Relaxed crystal structures

CsZnFeF6 (Imma), relaxed in r2SCAN+U:
{"group": "Imma", "cell": {"a": 7.295, "b": 7.434, "c": 10.466}, "sites": [["Cs", "4e", 0, 0.25, 0.6166], ["Zn", "4c", 0.25, 0.25, 0.25], ["Fe", "4a", 0, 0, 0], ["F", "4e", 0, 0.25, 0.3214], ["F", "4e", 0, 0.25, 0.9391], ["F", "16j", 0.1892, 0.0502, 0.1224]]}

CsAgFeF6 (C2/c), relaxed in r2SCAN+U:
{"group": "C2/c", "cell": {"a": 10.535, "b": 10.574, "c": 7.548, "beta": 132.78}, "sites": [["Cs", "4e", 0, 0.3988, 0.25], ["Ag", "4a", 0, 0, 0], ["Fe", "4c", 0.25, 0.25, 0], ["F", "4e", 0, 0.0839, 0.25], ["F", "4e", 0, 0.7302, 0.25], ["F", "8f", 0.2237, 0.112, 0.1445], ["F", "8f", 0.2485, 0.1324, 0.8098]]}

RbAgFeF6 (Pmmm), relaxed in r2SCAN+U:
{"group": "Pmmm", "cell": {"a": 5.85, "b": 6.079, "c": 4.072}, "sites": [["Fe", "1a", 0, 0, 0], ["Ag", "1f", 0.5, 0.5, 0], ["Rb", "1d", 0.5, 0, 0.5], ["F", "1c", 0, 0, 0.5], ["F", "1h", 0.5, 0.5, 0.5], ["F", "4y", 0.2373, 0.216, 0]]}

CsFeF4 (P-62m), relaxed in r2SCAN+U:
{"group": "P-62m", "cell": {"a": 9.628, "c": 3.951}, "sites": [["Cs", "3g", 0.5756, 0, 0.5], ["Fe", "3f", 0.2296, 0, 0], ["F", "3f", 0.8347, 0, 0], ["F", "3g", 0.2226, 0, 0.5], ["F", "6j", 0.4437, 0.1652, 0]]}

Cs2FeVF6 (C2), relaxed in r2SCAN+U:
{"group": "C2", "cell": {"a": 6.258, "b": 10.904, "c": 10.83, "beta": 90.26}, "sites": [["Cs", "2a", 0, 0, 0], ["Cs", "2b", 0, 0.0033, 0.5], ["Cs", "4c", 0.0079, 0.6655, 0.7492], ["Fe", "4c", 0.0106, 0.3353, 0.6265], ["V", "4c", 0.0071, 0.332, 0.8758], ["F", "2a", 0, 0.4774, 0], ["F", "2b", 0, 0.4818, 0.5], ["F", "4c", 0.0107, 0.187, 0.7529], ["F", "4c", 0.2066, 0.4038, 0.2539], ["F", "4c", 0.2166, 0.2644, 0.5047], ["F", "4c", 0.2191, 0.2598, 0.0045], ["F", "4c", 0.2309, 0.4057, 0.7571]]}

CsFeMoF6 (C2), relaxed in r2SCAN+U:
{"group": "C2", "cell": {"a": 6.262, "b": 11.245, "c": 11.45, "beta": 90.15}, "sites": [["Cs", "4c", 0.0168, 0, 0.1944], ["Fe", "4c", 0.0143, 0.6752, 0.1166], ["Mo", "4c", 0.0108, 0.6716, 0.3719], ["F", "2a", 0, 0.8162, 0], ["F", "2b", 0, 0.8056, 0.5], ["F", "4c", 0.0166, 0.5384, 0.2508], ["F", "4c", 0.1895, 0.7375, 0.7565], ["F", "4c", 0.2076, 0.6048, 0.5049], ["F", "4c", 0.2155, 0.6057, 0.0043], ["F", "4c", 0.2225, 0.7391, 0.2542]]}

CsFePdF6 (Imma), relaxed in r2SCAN+U:
{"group": "Imma", "cell": {"a": 7.531, "b": 7.58, "c": 10.604}, "sites": [["Cs", "4e", 0, 0.25, 0.6329], ["Pd", "4c", 0.25, 0.25, 0.25], ["Fe", "4a", 0, 0, 0], ["F", "4e", 0, 0.25, 0.3471], ["F", "4e", 0, 0.25, 0.954], ["F", "16j", 0.1812, 0.0335, 0.1252]]}

RbFeF4 (P-62m), relaxed in r2SCAN+U:
{"group": "P-62m", "cell": {"a": 9.297, "c": 3.916}, "sites": [["Rb", "3g", 0.5758, 0, 0.5], ["Fe", "3f", 0.2374, 0, 0], ["F", "3f", 0.8261, 0, 0], ["F", "3g", 0.2279, 0, 0.5], ["F", "6j", 0.4588, 0.1691, 0]]}

Rb4Fe3F13 (P2/m), relaxed in r2SCAN+U:
{"group": "P2/m", "cell": {"a": 13.63, "b": 3.898, "c": 6.347, "beta": 103.93}, "sites": [["Fe", "1a", 0, 0, 0], ["Fe", "2m", 0.2919, 0, 0.1408], ["Rb", "2n", 0.1378, 0.5, 0.5257], ["Rb", "2n", 0.4082, 0.5, 0.7509], ["F", "1b", 0, 0.5, 0], ["F", "2n", 0.2886, 0.5, 0.1398], ["F", "2m", 0.1452, 0, 0.1471], ["F", "2m", 0.4322, 0, 0.1418], ["F", "2m", -0.0249, 0, 0.2798], ["F", "2m", 0.2566, 0, 0.8322], ["F", "2m", 0.3181, 0, 0.4485]]}

Cs4Fe3F13 (P2/m), relaxed in r2SCAN+U:
{"group": "P2/m", "cell": {"a": 14.068, "b": 3.952, "c": 6.549, "beta": 102.26}, "sites": [["Fe", "1a", 0, 0, 0], ["Fe", "2m", 0.285, 0, 0.1271], ["Cs", "2n", 0.1381, 0.5, 0.5164], ["Cs", "2n", 0.4113, 0.5, 0.7361], ["F", "1b", 0, 0.5, 0], ["F", "2n", 0.2828, 0.5, 0.1279], ["F", "2m", 0.1417, 0, 0.1205], ["F", "2m", 0.422, 0, 0.1354], ["F", "2m", -0.0199, 0, 0.2754], ["F", "2m", 0.2595, 0, 0.831], ["F", "2m", 0.3047, 0, 0.4235]]}
